Relaxed point defects in Sr2SnO4 (Pbam)

Each is one defect in a periodic cell, named by the atoms that it adds and removes. Nearby atoms may have rearranged, and its site needn't be the most stable one. Unless it was free, the lattice is the bulk crystal's, which may come from another functional.

Sn in place of one Sr atom (O48Sn13Sr23, charge +2), loosely relaxed in r2SCAN:
84
Lattice="6.0883 -10.1003 0 6.0883 10.1003 0 6.0883 0 10.1146" pbc="T T T"
O 8.046 -6.875 1.449
Sn 9.09 -5.023 1.631
O 11.505 1.918 1.552
O 6.94 8.234 1.645
O 3.884 -3.266 1.679
O 9.963 -3.182 1.677
O 6.876 -1.868 1.682
Sn 6.085 -0.009 1.679
Sn 12.194 -0.028 1.694
O 5.296 1.865 1.686
O 8.398 3.176 1.679
Sn 9.116 5.038 1.816
O 10.339 -5.645 3.262
O 7.805 -4.563 3.316
Sr 8.709 -1.807 3.349
O 10.874 -0.458 3.309
O 13.467 0.51 3.343
Sr 3.436 1.829 3.334
Sr 6.462 -6.817 3.357
Sr 5.67 -3.209 3.385
Sr 11.749 -3.225 3.355
O 4.777 -0.498 3.376
O 7.386 0.522 3.375
Sr 9.557 1.818 3.375
Sr 6.494 3.2 3.374
O 7.801 5.538 3.399
Sr 8.721 8.271 3.381
O 10.392 4.522 3.451
O 8.31 -6.932 5.023
Sn 9.103 -5.071 4.979
O 9.911 -3.218 5.016
O 12.964 -1.846 5.033
O 6.876 -1.847 5.072
Sn 6.091 0.016 5.05
Sn 12.178 0.017 5.058
O 5.264 1.864 5.052
O 11.352 1.864 5.053
O 8.311 3.167 5.082
Sn 9.104 5.028 5.127
O 9.91 6.882 5.089
Sr 9.556 -8.281 6.729
O 10.394 -5.578 6.653
O 7.799 -4.562 6.707
Sr 11.76 -3.208 6.719
Sr 8.722 -1.831 6.723
O 10.865 -0.498 6.732
O 13.474 0.521 6.733
Sr 12.582 3.198 6.73
Sr 6.463 3.283 6.749
Sr 11.748 6.876 6.748
Sr 14.796 -1.808 6.756
O 4.784 -0.457 6.797
O 7.381 0.51 6.763
Sr 9.526 1.83 6.773
O 10.341 4.455 6.843
O 7.805 5.538 6.788
Sn 9.118 -5.061 8.287
O 9.973 -3.265 8.426
O 12.964 -1.868 8.424
Sn 6.106 -0.028 8.41
Sn 12.173 -0.009 8.429
O 11.385 1.865 8.421
O 14.486 3.177 8.426
O 9.964 6.919 8.428
O 6.94 -1.866 8.46
Sn 9.09 5.078 8.472
O 11.505 -8.182 8.554
O 8.046 3.226 8.657
Sn 12.621 -7.24 10.11
O 11.088 -5.839 10.11
O 14.033 -4.39 10.109
Sr 11.83 -3.374 10.11
Sr 8.802 -1.881 10.11
Sr 14.808 -1.806 10.11
O 10.861 -0.477 10.112
O 17.019 -0.493 10.109
O 13.47 0.523 10.111
O 7.358 0.693 10.11
Sr 9.625 1.838 10.11
Sr 15.635 1.802 10.111
Sr 12.629 3.204 10.111
O 10.4 4.478 10.109
O 14.115 5.477 10.108
Sr 11.791 6.841 10.11

Sn in place of one Sr atom (O48Sn13Sr23, charge +3, atomic moments summing to 0.9 μB), relaxed in r2SCAN:
84
Lattice="6.0883 -10.1003 0 6.0883 10.1003 0 6.0883 0 10.1146" pbc="T T T"
O 8.184 -6.971 1.488
O 11.543 1.919 1.499
Sn 9.099 -5.067 1.647
O 3.832 -3.253 1.676
O 9.906 -3.202 1.654
O 6.879 -1.864 1.689
Sn 12.174 -0.053 1.716
Sn 6.102 -0.006 1.692
O 5.337 1.871 1.698
O 8.427 3.212 1.652
O 6.914 8.214 1.655
Sn 8.978 5.114 1.897
Sr 6.445 -6.789 3.303
O 10.348 -5.638 3.272
O 7.801 -4.586 3.294
O 10.845 -0.454 3.298
O 13.444 0.503 3.339
Sr 3.431 1.805 3.341
Sr 5.652 -3.23 3.376
Sr 11.698 -3.209 3.36
Sr 8.682 -1.804 3.353
O 4.778 -0.493 3.37
O 7.387 0.529 3.382
Sr 9.546 1.837 3.378
Sr 6.48 3.197 3.404
O 10.333 4.54 3.443
O 7.714 5.552 3.447
Sr 8.698 8.309 3.397
O 8.296 -6.932 5.005
Sn 9.091 -5.076 4.953
O 9.871 -3.216 5.027
O 12.93 -1.846 5.039
Sn 6.081 0.023 5.045
O 11.353 1.874 5.027
O 6.841 -1.847 5.066
Sn 12.168 0.024 5.061
O 5.266 1.874 5.079
O 8.297 3.168 5.1
O 9.871 6.885 5.078
Sn 9.09 5.025 5.151
Sr 9.546 -8.263 6.728
O 10.332 -5.56 6.661
O 7.714 -4.549 6.656
Sr 11.74 -3.23 6.729
Sr 8.699 -1.791 6.707
O 10.867 -0.494 6.737
O 13.475 0.529 6.724
Sr 12.568 3.196 6.701
Sr 11.698 6.892 6.744
Sr 14.771 -1.804 6.753
O 4.758 -0.454 6.807
O 7.357 0.502 6.767
Sr 9.519 1.804 6.764
Sr 6.445 3.312 6.804
O 10.348 4.462 6.832
O 7.802 5.515 6.811
Sn 8.978 -4.987 8.207
O 9.92 -3.254 8.428
O 12.967 -1.864 8.417
Sn 6.086 -0.054 8.39
Sn 12.191 -0.007 8.415
O 11.425 1.87 8.408
O 6.915 -1.887 8.451
O 14.515 3.211 8.453
Sn 9.099 5.034 8.458
O 9.906 6.898 8.451
O 11.544 -8.182 8.607
O 8.185 3.129 8.618
Sn 12.849 -7.419 10.111
O 11.847 -5.677 10.11
O 13.956 -4.475 10.11
Sr 11.792 -3.226 10.11
Sr 8.752 -1.838 10.11
Sr 14.809 -1.79 10.11
O 10.889 -0.504 10.11
O 17.025 -0.496 10.11
O 13.487 0.52 10.111
O 7.419 0.64 10.11
Sr 9.736 1.772 10.11
Sr 15.635 1.758 10.11
Sr 12.643 3.225 10.11
O 10.391 4.485 10.109
O 14.064 5.508 10.11
Sr 11.758 6.833 10.11

Sn in place of one Sr atom (O48Sn13Sr23, charge +1, atomic moments summing to 0.8 μB), loosely relaxed in r2SCAN:
84
Lattice="6.0883 -10.1003 0 6.0883 10.1003 0 6.0883 0 10.1146" pbc="T T T"
O 8.246 -6.953 1.546
O 11.493 1.919 1.569
Sn 9.119 -5.044 1.651
O 3.85 -3.212 1.682
O 9.948 -3.185 1.686
O 6.876 -1.886 1.675
Sn 6.1 -0.019 1.683
Sn 12.171 -0.02 1.708
O 5.325 1.855 1.7
O 8.333 3.171 1.699
Sn 9.127 5.034 1.688
O 6.916 8.253 1.651
Sr 6.497 -6.824 3.34
O 10.384 -5.609 3.309
O 7.822 -4.575 3.334
O 10.861 -0.463 3.322
O 13.469 0.502 3.349
Sr 5.662 -3.224 3.37
Sr 11.758 -3.245 3.355
Sr 8.705 -1.83 3.361
O 4.786 -0.503 3.378
O 7.401 0.495 3.378
Sr 3.463 1.814 3.355
Sr 9.559 1.838 3.361
Sr 6.506 3.219 3.381
O 10.414 4.53 3.392
O 7.824 5.544 3.382
Sr 8.718 8.259 3.375
O 8.333 -6.934 5.031
Sn 9.122 -5.068 5.038
O 9.925 -3.209 5.028
O 12.954 -1.859 5.035
Sn 6.093 0.011 5.049
O 11.377 1.867 5.036
O 6.867 -1.859 5.07
Sn 12.178 0.011 5.057
O 5.289 1.867 5.069
O 8.334 3.166 5.074
Sn 9.122 5.034 5.068
O 9.925 6.891 5.077
Sr 9.559 -8.262 6.745
O 10.415 -5.571 6.714
O 7.825 -4.556 6.723
Sr 11.75 -3.224 6.734
Sr 8.719 -1.841 6.73
Sr 14.793 -1.829 6.744
O 10.874 -0.503 6.729
O 13.488 0.494 6.727
Sr 9.552 1.814 6.75
Sr 12.595 3.219 6.725
Sr 11.759 6.854 6.749
O 4.773 -0.463 6.783
O 7.381 0.503 6.757
Sr 6.497 3.276 6.765
O 10.385 4.491 6.795
O 7.823 5.526 6.772
Sn 9.128 -5.067 8.419
O 9.939 -3.212 8.423
O 12.965 -1.886 8.43
Sn 6.084 -0.021 8.397
Sn 12.189 -0.019 8.424
O 11.413 1.855 8.405
O 14.422 3.17 8.407
O 9.949 6.916 8.419
O 11.494 -8.181 8.536
O 6.916 -1.849 8.453
Sn 9.12 5.056 8.453
O 8.246 3.147 8.558
Sn 12.76 -7.274 10.11
O 10.378 -5.608 10.111
O 14.015 -4.467 10.109
Sr 11.801 -3.382 10.11
Sr 8.773 -1.861 10.11
Sr 14.805 -1.82 10.11
O 10.878 -0.492 10.11
O 17.008 -0.475 10.11
O 13.488 0.493 10.111
O 7.369 0.703 10.11
Sr 9.694 1.799 10.111
Sr 15.635 1.868 10.11
Sr 12.624 3.231 10.11
O 10.431 4.503 10.11
O 13.911 5.547 10.11
Sr 11.762 6.862 10.11
